Relaxed structures from a DFT study of the aqueous oxidation of the Si-Ge bond of SiH(GeH3)(SiH3)-GeH3 (a cluster model of SiGe) by peracetic acid; 3 further explicit waters, one-step oxidation

They can include metastable forms and fragments. Learned potentials proposed many of the starting structures.

The reactants' complex (2 C, 2 Ge, 20 H, 6 O and 2 Si atoms, singlet), relaxed in B3LYP-D4 in a continuum of water:
32
pbc="F F F"
Si -1.394 2.721 1.802
Si -0.552 0.576 1.383
Ge -1.911 -1.092 2.427
Ge 1.672 0.373 2.24
O 1.901 -1.266 -2.104
O 2.16 0 -1.493
C 1.415 1.001 -2.008
C 1.805 2.315 -1.404
O 0.562 0.839 -2.858
O -1.801 -2.611 -1.018
O 0.791 -2.718 -0.253
O -1.347 -1.17 -3.298
H -1.389 2.988 3.265
H -0.56 3.757 1.135
H -2.79 2.856 1.307
H -0.547 0.335 -0.083
H -3.228 -1.301 1.646
H -2.264 -0.678 3.87
H -1.17 -2.444 2.482
H 2.269 -1.006 1.886
H 1.64 0.492 3.779
H 2.615 1.464 1.695
H 1.479 -1.79 -1.341
H 0.894 2.819 -1.051
H 2.253 2.934 -2.198
H 2.517 2.195 -0.58
H -2.442 -2.125 -0.478
H -1.683 -2.068 -1.837
H 0.944 -2.41 0.653
H -0.19 -2.663 -0.405
H -0.595 -0.554 -3.159
H -1.055 -1.767 -4.003

The products' complex (2 C, 2 Ge, 20 H, 6 O and 2 Si atoms, singlet), relaxed in B3LYP-D4 in a continuum of water:
32
pbc="F F F"
Si 1.921 2.657 0.213
Si 0.199 1.936 -1.211
Ge 1.117 0.715 -3.061
Ge -2.491 0.286 -0.88
O -0.908 1.048 -0.353
O 1.354 -1.431 0.352
C 0.325 -2.207 0.08
C 0.361 -2.814 -1.292
O -0.597 -2.402 0.871
O 1.35 -0.308 2.699
O -0.88 1.189 2.433
O -2.015 -1.267 2.975
H 1.392 3.337 1.426
H 2.766 3.623 -0.541
H 2.78 1.524 0.643
H -0.477 3.14 -1.781
H 2.182 -0.307 -2.615
H 1.79 1.7 -4.042
H 0.021 -0.048 -3.836
H -3.209 1.347 -1.727
H -2.131 -0.965 -1.688
H -3.206 -0.023 0.437
H 2.151 0.231 2.787
H -0.268 -3.712 -1.328
H -0.047 -2.073 -1.999
H 1.391 -3.042 -1.599
H 1.305 -1.012 1.28
H 0.593 0.338 2.664
H -0.92 1.203 1.451
H -1.422 0.403 2.679
H -1.49 -1.683 2.255
H -2.939 -1.384 2.708

A reactant or product on its own (2 Ge, 10 H, 1 O and 2 Si atoms, singlet), relaxed in B3LYP-D4 in a continuum of water:
15
pbc="F F F"
Si 0.323 -0.513 2.235
Si -0.366 0.874 0.461
Ge -2.161 -0.192 -0.723
O 0.89 1.234 -0.549
Ge 1.943 0.232 -1.648
H 1.467 0.075 2.984
H 0.742 -1.848 1.727
H -0.806 -0.713 3.184
H -0.862 2.163 1.017
H -1.738 -1.584 -1.24
H -3.382 -0.389 0.202
H -2.617 0.641 -1.942
H 2.604 -0.843 -0.771
H 2.944 1.239 -2.222
H 1.019 -0.375 -2.715
